Relaxed structures from a DFT study of Ga on Se's site in free-standing monolayer 2H-MoSe2

They can include metastable forms and reference structures, such as a clean host or a free molecule. Learned potentials proposed many of the starting structures, and made any amorphous part.

A slab (GaMo36Se71, charge +2, net moment 1 μB), relaxed in r2SCAN+rVV10:
108
Lattice="19.822 0 0 -9.911 17.1663 0 0 0 19" pbc="T T F"
Se 0.001 1.905 7.51
Se 3.299 1.93 7.566
Se 6.607 1.914 7.617
Se 9.912 1.912 7.625
Se 13.217 1.914 7.616
Se 16.525 1.929 7.566
Se -1.667 4.761 7.582
Se 1.67 4.761 7.582
Se 4.961 4.774 7.624
Se 8.262 4.773 7.627
Se 11.562 4.773 7.627
Se 14.863 4.774 7.624
Se -3.312 7.621 7.631
Se 0.001 7.615 7.634
Se 3.315 7.621 7.631
Se 6.614 7.632 7.631
Se 9.912 7.632 7.633
Se 13.211 7.632 7.631
Se -4.961 10.487 7.632
Se -1.655 10.482 7.628
Se 1.657 10.481 7.628
Se 4.963 10.487 7.632
Se 8.263 10.489 7.631
Se 11.561 10.489 7.631
Se -6.617 13.348 7.622
Se -3.309 13.348 7.622
Se 0.001 13.347 7.625
Se 3.311 13.347 7.622
Se 6.62 13.348 7.622
Se 9.912 13.347 7.625
Se -8.29 16.204 7.571
Se -4.966 16.215 7.613
Se -1.654 16.214 7.619
Se 1.656 16.214 7.619
Se 4.969 16.215 7.613
Se 8.292 16.204 7.571
Mo 3.25 0.029 9.236
Mo 16.574 0.029 9.236
Mo 0.001 0.051 9.201
Mo -1.596 2.838 9.189
Mo 1.598 2.838 9.189
Mo 6.596 0.008 9.272
Mo 9.912 0.001 9.278
Mo 13.228 0.008 9.271
Mo 4.937 2.86 9.269
Mo 8.254 2.864 9.284
Mo 11.57 2.864 9.283
Mo 14.888 2.86 9.268
Mo 0.002 5.658 9.263
Mo 3.3 5.703 9.284
Mo 6.612 5.724 9.289
Mo 9.912 5.723 9.29
Mo 13.213 5.724 9.288
Mo 16.525 5.702 9.284
Mo -1.657 8.568 9.287
Mo 1.659 8.568 9.287
Mo 4.961 8.577 9.293
Mo 8.262 8.584 9.293
Mo 11.563 8.584 9.293
Mo 14.864 8.577 9.293
Mo -3.307 11.441 9.286
Mo 0.001 11.435 9.283
Mo 3.309 11.441 9.286
Mo 6.616 11.448 9.289
Mo 9.912 11.445 9.291
Mo 13.208 11.448 9.289
Mo -8.268 14.323 9.278
Mo -4.969 14.308 9.275
Mo -1.657 14.306 9.278
Mo 1.659 14.306 9.278
Mo 4.971 14.308 9.275
Mo 8.271 14.323 9.278
Se 3.236 1.907 10.895
Se 6.591 1.907 10.934
Se 9.912 1.906 10.939
Se 13.233 1.907 10.934
Se 16.589 1.906 10.895
Se -1.623 4.727 10.941
Se 1.626 4.727 10.941
Se 4.962 4.759 10.938
Se 8.262 4.766 10.948
Se 11.563 4.766 10.948
Se 14.862 4.759 10.938
Se -3.303 7.617 10.945
Se 0.001 7.594 10.927
Se 3.306 7.617 10.946
Se -4.958 10.493 10.947
Se -1.652 10.483 10.942
Se 1.654 10.483 10.942
Se 4.96 10.493 10.947
Se -6.615 13.366 10.94
Se -3.311 13.359 10.937
Se 0.001 13.352 10.934
Se 3.313 13.359 10.937
Se 6.618 13.366 10.939
Se 9.912 13.36 10.941
Se -4.995 16.234 10.91
Se -1.661 16.217 10.933
Se 1.663 16.217 10.933
Se 4.998 16.234 10.91
Se -8.301 16.277 10.899
Se 8.303 16.276 10.899
Se 6.612 7.628 10.953
Se 9.912 7.629 10.952
Se 13.213 7.628 10.953
Se 8.262 10.493 10.953
Se 11.563 10.493 10.953
Ga -0.004 2.53 11.49

A slab (GaMo36Se71, charge +2, net moment 1 μB), relaxed in r2SCAN+rVV10:
108
Lattice="19.822 0 0 -9.911 17.1663 0 0 0 19" pbc="T T F"
Se 3.348 1.903 7.748
Se 16.475 1.903 7.746
Se 0 1.922 7.82
Se 6.628 1.904 7.803
Se 9.911 1.905 7.809
Se 13.194 1.904 7.802
Se -1.661 4.781 7.818
Se 1.663 4.78 7.82
Se 4.964 4.784 7.827
Se 8.265 4.783 7.818
Se 11.558 4.783 7.818
Se 14.859 4.785 7.826
Se 6.614 7.646 7.842
Se 9.911 7.649 7.839
Se 13.209 7.647 7.841
Se -3.311 13.337 7.839
Se 0 13.33 7.838
Se 3.312 13.336 7.839
Se -8.299 16.221 7.832
Se -4.964 16.203 7.827
Se -1.651 16.198 7.816
Se 1.652 16.197 7.815
Se 4.965 16.203 7.826
Se 8.301 16.221 7.831
Se -3.314 7.618 7.857
Se 0.001 7.595 7.881
Se 3.315 7.618 7.858
Se -4.966 10.491 7.856
Se -1.656 10.468 7.855
Se 1.657 10.468 7.855
Se 4.967 10.491 7.856
Se 8.266 10.505 7.855
Se 11.557 10.505 7.855
Se -6.626 13.358 7.852
Se 6.627 13.358 7.852
Se 9.912 13.366 7.867
Mo 1.743 2.839 9.416
Mo 18.078 2.84 9.414
Mo 3.279 0.035 9.464
Mo 6.611 0.003 9.47
Mo 13.212 0.003 9.469
Mo 16.545 0.035 9.462
Mo 0.001 0.061 9.486
Mo 4.972 2.857 9.459
Mo 8.265 2.865 9.469
Mo 11.558 2.865 9.468
Mo 14.851 2.856 9.457
Mo 0 5.657 9.53
Mo 3.31 5.701 9.505
Mo 6.619 5.729 9.488
Mo 9.912 5.73 9.484
Mo 13.204 5.729 9.487
Mo 16.514 5.7 9.504
Mo -1.659 8.559 9.52
Mo 1.66 8.559 9.52
Mo 4.964 8.58 9.514
Mo 8.263 8.592 9.507
Mo 11.56 8.592 9.506
Mo 14.859 8.579 9.513
Mo -3.307 11.436 9.509
Mo 0.001 11.426 9.506
Mo 3.308 11.436 9.509
Mo 6.617 11.453 9.516
Mo 9.912 11.456 9.522
Mo 13.206 11.454 9.516
Mo -8.265 14.331 9.523
Mo -4.962 14.304 9.496
Mo -1.654 14.299 9.487
Mo 1.655 14.299 9.487
Mo 4.963 14.304 9.495
Mo 8.265 14.331 9.523
Mo 0.001 17.162 9.47
Se 3.338 1.904 11.129
Se 6.621 1.907 11.126
Se 9.912 1.905 11.126
Se 13.203 1.906 11.125
Se 16.485 1.903 11.127
Se 4.986 4.753 11.139
Se 8.269 4.764 11.14
Se 11.555 4.763 11.139
Se 14.837 4.752 11.137
Se 0.001 13.35 11.149
Se -4.967 16.231 11.126
Se -1.652 16.215 11.134
Se 1.653 16.215 11.133
Se 4.968 16.231 11.125
Se -8.272 16.281 11.148
Se 8.273 16.281 11.147
Se -1.659 4.739 11.221
Se 1.661 4.74 11.22
Se -3.317 7.612 11.171
Se 0 7.603 11.171
Se 3.318 7.612 11.172
Se 6.62 7.625 11.164
Se 9.912 7.626 11.159
Se 13.204 7.625 11.164
Se -4.961 10.492 11.17
Se -1.654 10.48 11.169
Se 1.655 10.48 11.169
Se 4.962 10.493 11.17
Se 8.261 10.494 11.176
Se 11.562 10.494 11.176
Se -6.605 13.368 11.171
Se -3.303 13.356 11.155
Se 3.304 13.356 11.155
Se 6.605 13.368 11.171
Se 9.911 13.365 11.182
Ga -0.002 2.658 11.254

A slab (GaMo36Se71, net moment 3 μB), relaxed in r2SCAN+rVV10:
108
Lattice="19.822 0 0 -9.911 17.1663 0 0 0 19" pbc="T T F"
Se 0.001 1.907 7.698
Se 3.321 1.906 7.711
Se 16.502 1.906 7.71
Se -1.658 4.783 7.71
Se 1.659 4.783 7.71
Se -8.249 16.199 7.711
Se 8.25 16.199 7.71
Se 6.612 1.909 7.759
Se 9.911 1.908 7.767
Se 13.211 1.909 7.758
Se 4.958 4.769 7.759
Se 8.26 4.769 7.767
Se 11.562 4.769 7.766
Se 14.865 4.769 7.757
Se -3.307 7.632 7.758
Se 0 7.632 7.756
Se 3.308 7.632 7.758
Se 6.609 7.63 7.767
Se 9.911 7.629 7.77
Se 13.214 7.63 7.766
Se -4.956 10.49 7.767
Se -1.652 10.492 7.762
Se 1.653 10.492 7.762
Se 4.957 10.489 7.767
Se 8.259 10.489 7.767
Se 11.563 10.489 7.767
Se -6.606 13.347 7.759
Se 3.303 13.35 7.762
Se 6.607 13.347 7.758
Se 9.912 13.349 7.758
Se -3.303 13.35 7.762
Se 0 13.351 7.765
Se -4.953 16.211 7.756
Se -1.65 16.212 7.762
Se 1.65 16.212 7.762
Se 4.953 16.211 7.755
Mo 0 0.002 9.334
Mo -1.65 2.86 9.333
Mo 1.651 2.86 9.334
Mo 3.285 0.011 9.391
Mo 6.606 0.002 9.415
Mo 9.911 -0.001 9.422
Mo 13.216 0.002 9.414
Mo 16.538 0.011 9.39
Mo 4.946 2.856 9.405
Mo 8.257 2.861 9.423
Mo 11.566 2.861 9.422
Mo 14.877 2.856 9.404
Mo -3.294 5.716 9.404
Mo 0 5.7 9.39
Mo 3.295 5.716 9.405
Mo 6.606 5.721 9.421
Mo 9.911 5.721 9.426
Mo 13.216 5.721 9.42
Mo -4.954 8.58 9.422
Mo -1.653 8.58 9.414
Mo 1.654 8.58 9.415
Mo 4.954 8.58 9.423
Mo 8.259 8.583 9.426
Mo 11.564 8.583 9.425
Mo -6.608 11.446 9.423
Mo -3.303 11.444 9.422
Mo 0 11.442 9.42
Mo 3.304 11.444 9.421
Mo 6.609 11.446 9.422
Mo 9.911 11.445 9.421
Mo -8.259 14.316 9.405
Mo -4.958 14.305 9.415
Mo -1.653 14.306 9.421
Mo 1.654 14.306 9.42
Mo 4.959 14.305 9.414
Mo 8.26 14.316 9.404
Se 3.256 1.907 11.048
Se 16.567 1.907 11.047
Se -1.627 4.727 11.047
Se 1.628 4.727 11.047
Se -8.283 16.255 11.048
Se 8.283 16.254 11.047
Se 6.593 1.907 11.073
Se 9.912 1.907 11.079
Se 13.23 1.907 11.072
Se 4.944 4.762 11.066
Se 8.256 4.767 11.081
Se 11.567 4.767 11.08
Se 14.878 4.761 11.064
Se -3.296 7.617 11.072
Se 0 7.608 11.058
Se 3.297 7.617 11.072
Se 6.605 7.627 11.081
Se 9.911 7.629 11.083
Se 13.218 7.627 11.08
Se -4.955 10.49 11.079
Se -1.651 10.485 11.076
Se 1.651 10.485 11.076
Se 4.955 10.491 11.079
Se 8.26 10.494 11.081
Se 11.563 10.494 11.081
Se -6.615 13.363 11.073
Se -3.307 13.354 11.077
Se 0 13.351 11.076
Se 3.308 13.355 11.076
Se 6.615 13.364 11.072
Se 9.911 13.365 11.065
Se -4.973 16.223 11.059
Se -1.656 16.214 11.077
Se 1.657 16.214 11.076
Se 4.974 16.223 11.058
Ga 0 1.907 11.302

A slab (GaMo36Se71, net moment 1 μB), relaxed in r2SCAN+rVV10:
108
Lattice="19.822 0 0 -9.911 17.1663 0 0 0 19" pbc="T T F"
Se 3.349 1.902 7.834
Se 16.477 1.891 7.812
Se -1.653 4.781 7.842
Se 1.672 4.822 7.822
Se 8.221 16.175 7.81
Se 0.01 1.909 7.938
Se 6.625 1.906 7.86
Se 9.913 1.905 7.864
Se 13.202 1.905 7.857
Se 4.971 4.776 7.86
Se 8.27 4.77 7.862
Se 11.568 4.769 7.864
Se 14.872 4.766 7.871
Se -3.304 7.631 7.868
Se -0.001 7.63 7.871
Se 3.314 7.649 7.855
Se 6.617 7.635 7.86
Se 9.92 7.631 7.867
Se 13.22 7.629 7.87
Se -4.956 10.489 7.875
Se -1.657 10.49 7.869
Se 1.647 10.493 7.861
Se 4.955 10.493 7.86
Se 8.264 10.49 7.862
Se 11.568 10.49 7.87
Se -6.606 13.349 7.87
Se -0.009 13.349 7.866
Se 3.293 13.346 7.856
Se 6.597 13.337 7.854
Se 9.913 13.35 7.87
Se -3.31 13.351 7.871
Se -8.254 16.203 7.852
Se -4.963 16.215 7.878
Se -1.657 16.21 7.865
Se 1.641 16.208 7.858
Se 4.939 16.202 7.856
Mo 3.295 0.023 9.526
Mo 6.611 0.004 9.524
Mo 14.86 2.842 9.514
Mo 1.764 2.946 9.488
Mo 4.979 2.86 9.513
Mo 8.267 2.863 9.521
Mo 11.563 2.86 9.521
Mo 18.074 2.858 9.474
Mo -3.293 5.725 9.522
Mo 0.024 5.711 9.517
Mo 3.315 5.747 9.509
Mo 6.621 5.729 9.516
Mo 9.918 5.722 9.522
Mo 13.217 5.72 9.525
Mo -4.952 8.58 9.531
Mo -1.655 8.583 9.527
Mo 1.659 8.589 9.519
Mo 4.963 8.589 9.517
Mo 8.264 8.585 9.521
Mo 11.568 8.583 9.527
Mo -6.607 11.445 9.531
Mo -3.304 11.445 9.53
Mo -0.003 11.443 9.523
Mo 3.299 11.444 9.518
Mo 6.606 11.44 9.518
Mo 9.911 11.441 9.524
Mo -8.254 14.306 9.524
Mo -4.96 14.303 9.53
Mo -1.657 14.305 9.526
Mo 1.647 14.303 9.518
Mo 4.946 14.293 9.512
Mo 8.238 14.299 9.512
Mo 9.844 17.071 9.485
Mo -0.003 17.163 9.521
Mo 3.291 17.164 9.513
Mo 6.609 17.157 9.5
Ga 0.092 1.926 10.99
Se 3.329 1.926 11.188
Se 6.619 1.911 11.181
Se 9.914 1.905 11.178
Se 13.21 1.9 11.176
Se 16.512 1.879 11.177
Se -1.635 4.738 11.167
Se 1.679 4.799 11.189
Se 4.969 4.778 11.165
Se 8.266 4.771 11.178
Se 11.567 4.766 11.181
Se 14.872 4.758 11.172
Se -3.299 7.624 11.187
Se 0.006 7.625 11.171
Se 3.313 7.642 11.176
Se 6.613 7.633 11.176
Se 9.914 7.629 11.18
Se 13.218 7.625 11.185
Se -4.955 10.489 11.187
Se -1.651 10.489 11.185
Se 1.652 10.491 11.179
Se 4.955 10.493 11.175
Se 8.258 10.49 11.179
Se 11.562 10.49 11.185
Se 3.298 13.349 11.175
Se 6.596 13.344 11.174
Se -6.611 13.354 11.19
Se -3.306 13.353 11.187
Se -0.002 13.351 11.179
Se 9.903 13.352 11.172
Se -8.284 16.228 11.175
Se -4.962 16.22 11.177
Se -1.653 16.213 11.183
Se 1.648 16.209 11.177
Se 4.949 16.207 11.159
Se 8.223 16.2 11.186

A slab (GaMo36Se71, charge +1), relaxed in r2SCAN+rVV10:
108
Lattice="19.822 0 0 -9.911 17.1663 0 0 0 19" pbc="T T F"
Se 0.001 1.909 7.247
Se 3.3 1.933 7.365
Se 6.607 1.92 7.435
Se 9.912 1.916 7.449
Se 13.218 1.92 7.435
Se 16.524 1.933 7.365
Se -1.669 4.754 7.365
Se 1.671 4.754 7.365
Se 4.963 4.774 7.433
Se 14.861 4.774 7.433
Se -3.311 7.624 7.435
Se 0.001 7.629 7.417
Se 3.313 7.624 7.435
Se -4.961 10.489 7.449
Se -1.654 10.489 7.437
Se 1.657 10.489 7.437
Se 4.963 10.489 7.449
Se -6.616 13.349 7.435
Se 6.619 13.349 7.435
Se 9.912 13.346 7.433
Se -3.307 13.351 7.437
Se 0.001 13.353 7.439
Se 3.309 13.351 7.437
Se -8.281 16.207 7.365
Se -4.956 16.215 7.417
Se -1.651 16.219 7.437
Se 1.653 16.219 7.437
Se 4.958 16.215 7.417
Se 8.283 16.206 7.365
Se 8.263 4.774 7.453
Se 11.562 4.774 7.453
Se 6.613 7.631 7.453
Se 9.912 7.631 7.459
Se 13.212 7.631 7.453
Se 8.263 10.488 7.453
Se 11.562 10.488 7.453
Mo 3.26 0.028 9.03
Mo 16.564 0.027 9.03
Mo 0.001 0.096 8.961
Mo -1.569 2.815 8.961
Mo 1.571 2.815 8.961
Mo 0.001 5.672 9.03
Mo 6.595 0.01 9.085
Mo 9.912 0.005 9.099
Mo 13.23 0.01 9.085
Mo 4.928 2.864 9.078
Mo 8.253 2.865 9.106
Mo 11.572 2.865 9.106
Mo 14.897 2.864 9.078
Mo -3.289 5.698 9.078
Mo 3.291 5.698 9.078
Mo 6.604 5.721 9.108
Mo 9.912 5.723 9.116
Mo 13.22 5.721 9.108
Mo -4.952 8.577 9.106
Mo -1.651 8.569 9.085
Mo 1.653 8.569 9.085
Mo 4.954 8.577 9.106
Mo 8.26 8.585 9.116
Mo 11.564 8.585 9.116
Mo -3.305 11.444 9.098
Mo 0.001 11.44 9.094
Mo 3.308 11.444 9.098
Mo -6.612 11.452 9.106
Mo 6.614 11.452 9.106
Mo 9.912 11.451 9.108
Mo -8.273 14.331 9.078
Mo -4.968 14.315 9.085
Mo -1.656 14.31 9.094
Mo 1.658 14.31 9.094
Mo 4.971 14.315 9.085
Mo 8.276 14.331 9.078
Se 3.191 1.908 10.685
Se 6.577 1.909 10.747
Se 13.247 1.909 10.747
Se 16.633 1.908 10.685
Se -1.593 4.672 10.684
Se 1.596 4.672 10.685
Se 4.937 4.758 10.748
Se 14.888 4.759 10.748
Se -3.287 7.604 10.747
Se 0.001 7.578 10.717
Se 3.289 7.604 10.747
Se -1.649 10.478 10.748
Se 1.651 10.478 10.748
Se -6.622 13.38 10.747
Se -3.313 13.362 10.748
Se 0.001 13.353 10.748
Se 3.316 13.362 10.748
Se 6.625 13.38 10.747
Se 9.912 13.376 10.748
Se -5 16.241 10.717
Se -1.664 16.22 10.748
Se 1.666 16.22 10.748
Se 5.002 16.241 10.717
Se -8.314 16.313 10.685
Se 8.317 16.313 10.685
Se 9.912 1.908 10.76
Se 8.254 4.766 10.769
Se 11.57 4.766 10.769
Se 6.602 7.628 10.769
Se 9.912 7.631 10.775
Se 13.223 7.628 10.769
Se -4.953 10.493 10.76
Se 4.956 10.493 10.76
Se 8.26 10.5 10.769
Se 11.564 10.5 10.769
Ga -0.009 1.903 11.753

A slab (GaMo36Se71, charge +1, net moment 2 μB), relaxed in r2SCAN+rVV10:
108
Lattice="19.822 0 0 -9.911 17.1663 0 0 0 19" pbc="T T F"
Se 0 1.919 7.624
Se 3.334 1.91 7.641
Se 16.489 1.91 7.641
Se 6.621 1.908 7.705
Se 9.911 1.908 7.716
Se 13.201 1.908 7.705
Se -1.661 4.775 7.669
Se 1.662 4.775 7.67
Se 4.963 4.776 7.714
Se 8.263 4.775 7.721
Se 11.559 4.775 7.721
Se 14.859 4.776 7.714
Se -3.311 7.625 7.728
Se 0 7.621 7.728
Se 3.311 7.625 7.728
Se 6.612 7.637 7.732
Se 9.911 7.638 7.735
Se 13.21 7.637 7.732
Se -4.963 10.49 7.738
Se -1.655 10.483 7.731
Se 1.656 10.483 7.731
Se 4.963 10.49 7.738
Se 8.263 10.496 7.74
Se 11.559 10.496 7.74
Se -3.308 13.344 7.726
Se 0 13.342 7.727
Se 3.309 13.344 7.726
Se -6.621 13.354 7.732
Se 6.621 13.354 7.732
Se 9.911 13.357 7.737
Se -8.29 16.215 7.69
Se -4.958 16.207 7.711
Se -1.65 16.206 7.715
Se 1.651 16.206 7.715
Se 4.959 16.207 7.711
Se 8.291 16.216 7.69
Mo 3.273 0.027 9.337
Mo 16.549 0.027 9.338
Mo 0.001 0.084 9.317
Mo 1.668 2.821 9.271
Mo 18.154 2.822 9.271
Mo 6.605 0.005 9.365
Mo 13.217 0.005 9.365
Mo 4.953 2.853 9.352
Mo 8.259 2.862 9.374
Mo 11.564 2.862 9.374
Mo 14.869 2.853 9.352
Mo 0 5.676 9.354
Mo 3.298 5.702 9.369
Mo 6.611 5.723 9.381
Mo 9.911 5.724 9.385
Mo 13.211 5.723 9.381
Mo 16.525 5.702 9.369
Mo -1.655 8.569 9.385
Mo 1.655 8.569 9.385
Mo 4.958 8.577 9.393
Mo 8.26 8.587 9.396
Mo 11.562 8.587 9.396
Mo 14.865 8.578 9.392
Mo -3.306 11.441 9.39
Mo 0 11.435 9.387
Mo 3.306 11.441 9.39
Mo -6.614 11.452 9.396
Mo 6.614 11.451 9.396
Mo 9.911 11.453 9.4
Mo -8.269 14.331 9.388
Mo -4.963 14.308 9.379
Mo -1.655 14.304 9.379
Mo 1.656 14.304 9.379
Mo 4.964 14.308 9.379
Mo 8.269 14.331 9.388
Mo 0 17.165 9.373
Se 3.276 1.905 10.999
Se 6.6 1.907 11.023
Se 9.911 1.905 11.031
Se 13.223 1.907 11.023
Se 16.547 1.905 10.999
Se -1.626 4.698 11.012
Se 1.627 4.697 11.012
Se 4.956 4.754 11.023
Se 8.26 4.764 11.039
Se 11.563 4.764 11.039
Se 14.867 4.754 11.023
Se -3.3 7.605 11.04
Se 0 7.592 11.025
Se 3.3 7.605 11.04
Se 6.608 7.624 11.049
Se 13.215 7.624 11.049
Se -4.956 10.49 11.049
Se -1.652 10.479 11.044
Se 1.652 10.479 11.045
Se 4.957 10.49 11.05
Se -6.613 13.372 11.045
Se -3.308 13.357 11.04
Se 0 13.351 11.037
Se 3.308 13.357 11.04
Se 6.614 13.372 11.045
Se -4.981 16.232 11.01
Se -1.657 16.216 11.029
Se 1.658 16.216 11.03
Se 4.981 16.232 11.01
Se -8.288 16.292 11.007
Se 8.289 16.292 11.006
Se 9.911 7.627 11.051
Se 8.26 10.495 11.057
Se 11.563 10.495 11.057
Se 9.911 13.37 11.051
Ga 0 2.237 11.376

A slab (GaMo36Se71, charge +1), relaxed in r2SCAN+rVV10:
108
Lattice="19.822 0 0 -9.911 17.1663 0 0 0 19" pbc="T T F"
Se 3.346 1.906 7.796
Se 16.467 1.903 7.825
Se -1.675 4.817 7.82
Se 14.842 4.781 7.848
Se -3.29 13.342 7.849
Se -8.234 16.173 7.792
Se -0.015 1.914 7.911
Se 6.62 1.911 7.855
Se 9.907 1.907 7.858
Se 13.193 1.906 7.854
Se 1.654 4.736 7.876
Se 4.95 4.77 7.882
Se 8.25 4.775 7.866
Se 11.544 4.775 7.855
Se -3.315 7.649 7.851
Se 0.007 7.617 7.88
Se 3.304 7.617 7.887
Se 6.599 7.631 7.885
Se 9.895 7.637 7.87
Se 13.198 7.641 7.854
Se -4.957 10.494 7.855
Se -1.642 10.487 7.861
Se 1.664 10.48 7.882
Se 4.96 10.487 7.893
Se 8.252 10.495 7.885
Se 11.551 10.492 7.864
Se -6.603 13.336 7.853
Se 0.015 13.344 7.868
Se 3.32 13.348 7.883
Se 6.618 13.356 7.888
Se 9.906 13.353 7.881
Se -4.94 16.204 7.853
Se -1.637 16.206 7.851
Se 1.661 16.206 7.864
Se 4.972 16.214 7.883
Se 8.287 16.225 7.878
Mo 3.279 0.011 9.487
Mo 6.625 0 9.507
Mo 13.214 0.007 9.523
Mo 16.528 0.044 9.529
Mo 1.749 2.759 9.486
Mo 4.955 2.84 9.522
Mo 8.259 2.864 9.519
Mo 11.552 2.867 9.515
Mo 14.838 2.87 9.505
Mo 18.053 2.935 9.49
Mo -0.036 5.693 9.524
Mo 3.295 5.709 9.542
Mo 6.606 5.718 9.537
Mo 9.901 5.726 9.523
Mo 13.194 5.733 9.509
Mo 16.497 5.743 9.503
Mo -1.659 8.582 9.52
Mo 1.655 8.571 9.541
Mo 8.253 8.585 9.54
Mo 11.554 8.588 9.522
Mo 14.855 8.589 9.512
Mo -3.299 11.441 9.514
Mo 0.004 11.437 9.528
Mo 3.307 11.442 9.545
Mo 9.914 11.445 9.536
Mo 13.212 11.44 9.517
Mo -8.24 14.312 9.519
Mo -4.947 14.288 9.506
Mo -1.647 14.302 9.513
Mo 1.66 14.305 9.529
Mo 4.968 14.309 9.543
Mo 8.267 14.317 9.543
Mo -9.77 17.125 9.487
Mo 0.005 17.164 9.516
Mo 4.95 8.576 9.55
Mo 6.611 11.451 9.551
Ga -0.162 1.978 11.057
Se -4.954 16.21 11.144
Se 3.328 1.857 11.198
Se 6.62 1.895 11.174
Se 9.91 1.906 11.175
Se 13.198 1.916 11.175
Se 16.468 1.935 11.194
Se 1.624 4.691 11.157
Se -1.7 4.803 11.192
Se 4.957 4.753 11.188
Se 8.261 4.764 11.187
Se 11.554 4.773 11.175
Se 14.841 4.784 11.16
Se -3.32 7.64 11.172
Se -0.011 7.612 11.179
Se 3.295 7.613 11.207
Se 6.607 7.623 11.201
Se 9.91 7.629 11.187
Se 13.207 7.634 11.174
Se -4.955 10.491 11.172
Se -1.654 10.486 11.18
Se 1.649 10.485 11.196
Se 4.956 10.489 11.206
Se 8.264 10.492 11.201
Se 11.568 10.489 11.186
Se -6.59 13.343 11.172
Se -3.297 13.348 11.171
Se 0.001 13.351 11.179
Se 3.307 13.357 11.197
Se 6.618 13.365 11.208
Se 9.926 13.354 11.187
Se -8.2 16.209 11.2
Se -1.646 16.207 11.172
Se 1.655 16.216 11.182
Se 4.966 16.23 11.182
Se 8.314 16.27 11.163

A slab (GaMo36Se71, charge +1, net moment 4 μB), relaxed in r2SCAN+rVV10:
108
Lattice="19.822 0 0 -9.911 17.1663 0 0 0 19" pbc="T T F"
Se 0 1.907 7.693
Se 3.322 1.907 7.706
Se 16.502 1.902 7.697
Se -1.655 4.788 7.698
Se 1.661 4.782 7.705
Se -0.002 7.633 7.748
Se -8.245 16.198 7.703
Se -4.954 16.21 7.749
Se 4.95 16.209 7.748
Se 8.249 16.2 7.699
Se 6.613 1.907 7.754
Se 9.909 1.908 7.761
Se 13.211 1.911 7.751
Se 4.955 4.769 7.752
Se 8.261 4.77 7.763
Se 11.563 4.767 7.762
Se 14.864 4.769 7.751
Se -3.305 7.631 7.752
Se 3.309 7.633 7.753
Se 6.61 7.627 7.762
Se 9.909 7.629 7.765
Se 13.215 7.632 7.762
Se -4.959 10.489 7.761
Se -1.652 10.494 7.757
Se 1.655 10.49 7.757
Se 4.955 10.488 7.761
Se 8.261 10.49 7.762
Se 11.565 10.487 7.762
Se -6.606 13.349 7.753
Se -3.301 13.348 7.758
Se 6.609 13.344 7.751
Se 9.91 13.349 7.751
Se -0.002 13.351 7.759
Se 3.303 13.351 7.756
Se -1.649 16.214 7.758
Se 1.651 16.21 7.756
Mo 1.652 2.859 9.332
Mo 18.165 2.866 9.321
Mo -9.91 17.161 9.325
Mo 3.287 0.012 9.387
Mo 6.604 0 9.411
Mo 9.914 0 9.418
Mo 13.216 0.005 9.409
Mo 16.536 0.008 9.383
Mo 4.949 2.856 9.401
Mo 8.256 2.863 9.419
Mo 11.564 2.858 9.418
Mo 14.882 2.853 9.397
Mo -3.293 5.713 9.398
Mo 0.003 5.701 9.385
Mo 3.294 5.718 9.4
Mo 6.604 5.718 9.418
Mo 9.914 5.721 9.423
Mo 13.217 5.723 9.417
Mo -4.95 8.58 9.419
Mo -1.654 8.582 9.41
Mo 1.652 8.577 9.41
Mo 4.957 8.58 9.419
Mo 8.258 8.585 9.423
Mo 11.561 8.58 9.423
Mo -6.608 11.449 9.419
Mo -3.306 11.441 9.418
Mo 0.003 11.442 9.416
Mo 3.303 11.446 9.418
Mo 6.607 11.444 9.418
Mo 9.914 11.447 9.417
Mo -8.261 14.315 9.4
Mo -4.956 14.306 9.411
Mo -1.653 14.308 9.417
Mo 1.651 14.303 9.416
Mo 4.962 14.304 9.409
Mo 8.259 14.32 9.398
Se 3.257 1.908 11.045
Se 16.572 1.904 11.041
Se -1.624 4.727 11.041
Se 1.628 4.726 11.045
Se -8.282 16.255 11.043
Se 8.284 16.258 11.043
Se 6.594 1.906 11.07
Se 9.91 1.906 11.077
Se 13.232 1.909 11.067
Se 4.941 4.761 11.063
Se 8.257 4.768 11.079
Se 11.569 4.764 11.078
Se 14.879 4.759 11.06
Se -3.294 7.613 11.068
Se -0.002 7.609 11.055
Se 3.297 7.618 11.069
Se 6.605 7.625 11.079
Se 9.909 7.629 11.082
Se 13.22 7.628 11.078
Se -4.957 10.49 11.078
Se -1.65 10.486 11.074
Se 1.653 10.483 11.074
Se 4.953 10.49 11.077
Se 8.261 10.497 11.079
Se 11.564 10.493 11.079
Se -6.615 13.366 11.07
Se -3.307 13.352 11.074
Se -0.001 13.351 11.075
Se 3.31 13.357 11.073
Se 6.617 13.363 11.068
Se 9.908 13.366 11.062
Se -4.974 16.222 11.057
Se -1.655 16.217 11.074
Se 1.659 16.212 11.073
Se 4.972 16.222 11.053
Ga 0.001 1.905 11.307
